Relaxed surfaces of KAlTe2 (C2/c)

Miller indices refer to the conventional cell with roughly a = 11.8 Å, b = 11.8 Å, c = 16.5 Å, beta = 100.3°. A slab's termination, or an adsorbate's site, needn't be the most stable one. Unless it was free, the lattice is the bulk crystal's, which may come from another functional.

A (11-2) slab (16 Al, 16 K and 32 Te atoms), relaxed in r2SCAN+rVV10 with the first 20 atoms held:
64
Lattice="8.3569 0 0 -2.09 21.7555 0 0 0 29.0788" pbc="T T F"
Al 6.268 1.223 12.049
Te -0.005 10.193 12.346
Te 4.181 10.222 12.313
K 2.084 2.11 14.042
Al -0.002 17.76 13.968
Te 0.075 5.142 14.209
Te 4.104 5.138 14.208
K 2.097 8.138 14.199
K 6.262 8.073 14.271
Te -0.006 20.341 14.419
Te 6.273 1.415 14.659
K 0.005 13.683 14.808
K 4.17 13.618 14.88
Te 2.163 16.618 14.871
Te 6.192 16.614 14.869
K 4.183 19.646 15.037
Al 6.269 3.995 15.111
Te 6.272 11.563 16.732
Te 2.086 11.534 16.766
Al -0.001 20.532 17.029
Te -0.015 14.833 8.169
Al 0.003 12.347 8.448
Te 2.173 11.024 8.621
Te 6.201 11.005 8.613
K 4.2 14.018 8.836
K 4.19 8.165 9.34
K 0.031 8.267 9.34
Te 2.093 6.085 10.804
Te 6.321 6.115 10.772
Al -0.005 15.023 10.842
Te 4.198 2.329 10.863
Te 0.104 2.194 10.959
K 0.459 21.073 11.032
Al 2.07 11.415 11.285
Al 6.285 11.404 11.274
Te -0.069 17.526 11.312
Te 4.007 20.493 11.488
Al 0.008 4.652 11.629
Al 4.229 4.742 11.625
Te 2.175 13.939 11.824
Te 6.187 13.919 11.833
K 4.278 17.275 11.989
K 1.989 4.481 17.089
Te 0.08 7.837 17.246
Te 4.092 7.817 17.255
Al 6.259 17.104 17.45
Al 2.038 17.013 17.454
Te 2.26 1.262 17.591
Te 6.336 4.23 17.767
Al 4.197 10.34 17.794
Al -0.018 10.351 17.805
K 5.807 0.682 18.047
Te 6.163 19.562 18.119
Al 6.272 6.733 18.237
Te 2.069 19.427 18.216
Te -0.054 15.641 18.307
Te 4.174 15.67 18.275
K 6.236 13.488 19.738
K 2.077 13.59 19.739
K 2.067 7.737 20.243
Te 4.094 10.731 20.458
Te 0.066 10.751 20.465
Al 6.264 9.409 20.631
Te 6.282 6.923 20.909
